Relaxed structures: Fm-3m NaBr(110) on Cc Cu2SiS3(010)

3 cells of NaBr(110) on 2 of Cu2SiS3(010), with [1-1-2] along [101]; the film is strained by +1.9% and −0.3% in the plane and −0.5% along its normal. The learned potential PET-MAD placed the film on the substrate, for up to three pairs of terminations. DFT then relaxed up to 6 Å on each side of the interface, with the rest of the substrate held and the rest of the film rigid, and the same atoms of each slab alone.

The interface (27 Br, 32 Cu, 27 Na, 48 S and 16 Si atoms), relaxed in r2SCAN+rVV10:
150
Lattice="4.2906 5.9656 0 -8.2422 5.9656 0 0 0 53.76" pbc="T T F"
S 0.128 2.326 6.88
S -1.847 8.292 6.88
S -4.173 5.192 7.013
S 2.093 5.192 7.013
Si -4.512 3.282 7.728
Si 1.754 3.282 7.728
Cu -0.395 0.334 7.759
Cu -2.371 6.299 7.759
S -3.074 2.322 8.897
Cu -0.787 2.967 8.862
S -5.05 8.287 8.897
Cu -2.763 8.933 8.862
Cu -5.047 5.957 8.988
Cu 1.22 5.957 8.988
S -7.241 5.27 9.164
S -0.974 5.27 9.164
Cu -4.102 2.993 10.803
Cu -6.078 8.959 10.803
S 0.008 2.228 10.89
Si -8.145 6.096 10.854
Si -1.879 6.096 10.854
S -1.968 8.194 10.89
S -3.974 5.309 10.96
S 2.293 5.309 10.96
S -7.11 5.3 12.649
S -0.844 5.3 12.649
Si -5.024 6.106 12.747
Si 1.243 6.106 12.747
S -5.111 8.199 12.742
S 1.155 8.199 12.742
Cu -0.987 2.99 12.778
Cu -2.963 8.956 12.778
Cu -0.013 0.014 14.519
S -4.135 5.275 14.452
S 2.131 5.275 14.452
Cu -1.989 5.98 14.519
Cu -4.134 2.997 14.633
Cu 2.132 2.997 14.633
S -0.014 2.292 14.7
S -1.99 8.258 14.7
Si -0.903 3.124 16.406
S -0.99 5.216 16.411
Cu -5.108 5.973 16.374
Cu 1.159 5.973 16.374
Si -2.878 9.089 16.406
S -2.966 11.182 16.411
S -2.989 2.317 16.504
S -4.965 8.283 16.504
S 0.144 2.317 18.182
S -1.832 8.283 18.182
Cu 0.001 0.007 18.312
Si -4.036 3.124 18.28
Si 2.231 3.124 18.28
S -4.123 5.216 18.275
S 2.143 5.216 18.275
Cu -1.975 5.973 18.312
S -3.147 2.292 19.986
S -5.123 8.258 19.986
Cu -1.001 2.997 20.052
Cu -2.976 8.963 20.052
S -7.269 5.275 20.233
S -1.002 5.275 20.233
Cu -5.122 5.98 20.167
Cu 1.145 5.98 20.167
Si 0.085 0.141 21.939
S -0.002 2.234 21.944
Cu -4.12 2.99 21.908
Cu 2.146 2.99 21.908
Si -1.891 6.106 21.939
S -1.978 8.199 21.944
S -3.977 5.3 22.037
S 2.289 5.3 22.037
S -7.116 5.314 23.723
S -0.846 5.298 23.72
Si -5.014 6.091 23.815
Si 1.246 6.098 23.816
S -5.118 8.192 23.808
S 1.185 8.196 23.804
Cu -0.952 2.974 23.888
Cu -2.967 8.966 23.878
S -4.15 5.247 25.523
S 2.179 5.306 25.529
Cu 0.025 0.198 25.59
Cu -1.977 5.937 25.632
S -1.91 8.225 25.745
S 0.151 2.438 25.792
Cu -4.026 2.961 25.76
Cu -5.811 8.96 25.901
Si -3.442 9.176 26.77
Cu -5.568 6.201 26.973
Cu 0.82 6.334 26.994
Si -0.998 3.2 27.407
S -3.172 11.107 27.508
S -1.06 5.289 27.607
S -2.954 2.43 27.685
S -4.919 8.159 27.88
Br 0.136 2.508 29.362
Na -3.351 6.128 30.057
Na -4.302 10.264 30.059
Na -2.545 2.117 30.395
Br -5.977 5.274 30.548
Br -0.853 7.232 30.539
Br 2.799 6.11 32.223
Br -4.191 8.276 32.258
Br -2.729 4.181 32.359
Na -0.055 5.287 32.384
Na -6.886 7.126 32.397
Na -1.333 9.209 32.448
Na -2.149 2.203 34.412
Br 0.647 3.209 34.353
Na -3.473 6.227 34.355
Na -4.78 10.168 34.395
Br -6.277 5.216 34.51
Br -0.657 7.201 34.502
Br -2.81 4.213 36.503
Na -0.006 5.207 36.503
Br 2.797 6.202 36.503
Na -6.931 7.196 36.503
Br -4.128 8.19 36.503
Na -1.324 9.184 36.503
Na -2.152 2.225 38.576
Br 0.652 3.219 38.576
Br -6.273 5.207 38.576
Na -3.469 6.202 38.576
Br -0.665 7.196 38.576
Na -4.786 10.179 38.576
Br -2.81 4.213 40.649
Na -0.006 5.207 40.649
Br 2.797 6.202 40.649
Na -6.931 7.196 40.649
Br -4.128 8.19 40.649
Na -1.324 9.184 40.649
Na -2.154 2.226 42.692
Br 0.654 3.218 42.737
Br -6.271 5.206 42.737
Na -3.471 6.203 42.692
Br -0.663 7.195 42.737
Na -4.788 10.18 42.692
Br -2.807 4.215 44.765
Br 2.801 6.204 44.765
Br -4.124 8.193 44.765
Na 0.003 5.21 44.89
Na -6.922 7.199 44.89
Na -1.315 9.187 44.89
Na -2.144 2.229 46.68
Na -3.461 6.206 46.68
Na -4.778 10.183 46.68
Br 0.66 3.218 46.9
Br -6.265 5.207 46.9
Br -0.657 7.195 46.9

The strained slab of Fm-3m NaBr(110) alone (27 Br and 27 Na atoms), relaxed in r2SCAN+rVV10:
54
Lattice="4.2906 5.9656 0 -8.2422 5.9656 0 0 0 30.24" pbc="T T F"
Br 0.657 3.216 6.797
Br -6.268 5.205 6.797
Br -0.66 7.193 6.797
Na -2.148 2.228 7.014
Na -3.466 6.205 7.014
Na -4.783 10.182 7.014
Na -0.003 5.207 8.805
Na -6.928 7.196 8.805
Na -1.32 9.184 8.805
Br -2.809 4.215 8.931
Br 2.799 6.203 8.931
Br -4.127 8.192 8.931
Na -2.151 2.226 11.001
Br 0.654 3.218 10.961
Br -6.271 5.206 10.961
Na -3.468 6.203 11.001
Br -0.664 7.195 10.961
Na -4.785 10.18 11.001
Br -2.809 4.213 13.046
Na -0.006 5.208 13.046
Br 2.798 6.202 13.046
Na -6.931 7.196 13.046
Br -4.127 8.19 13.046
Na -1.323 9.185 13.046
Na -2.151 2.225 15.119
Br 0.653 3.219 15.119
Br -6.272 5.208 15.119
Na -3.468 6.202 15.119
Br -0.664 7.196 15.119
Na -4.785 10.179 15.119
Br -2.809 4.213 17.192
Na -0.006 5.208 17.192
Br 2.798 6.202 17.192
Na -6.931 7.196 17.192
Br -4.127 8.19 17.192
Na -1.323 9.185 17.192
Na -2.153 2.226 19.235
Na -3.47 6.203 19.235
Na -4.787 10.18 19.235
Br 0.655 3.218 19.28
Br -6.27 5.207 19.28
Br -0.662 7.195 19.28
Br -2.806 4.216 21.308
Br 2.802 6.204 21.308
Br -4.123 8.193 21.308
Na 0.004 5.21 21.433
Na -6.921 7.199 21.433
Na -1.314 9.187 21.433
Na -2.143 2.229 23.223
Na -3.46 6.206 23.223
Na -4.777 10.183 23.223
Br 0.661 3.218 23.443
Br -6.264 5.207 23.443
Br -0.656 7.195 23.443
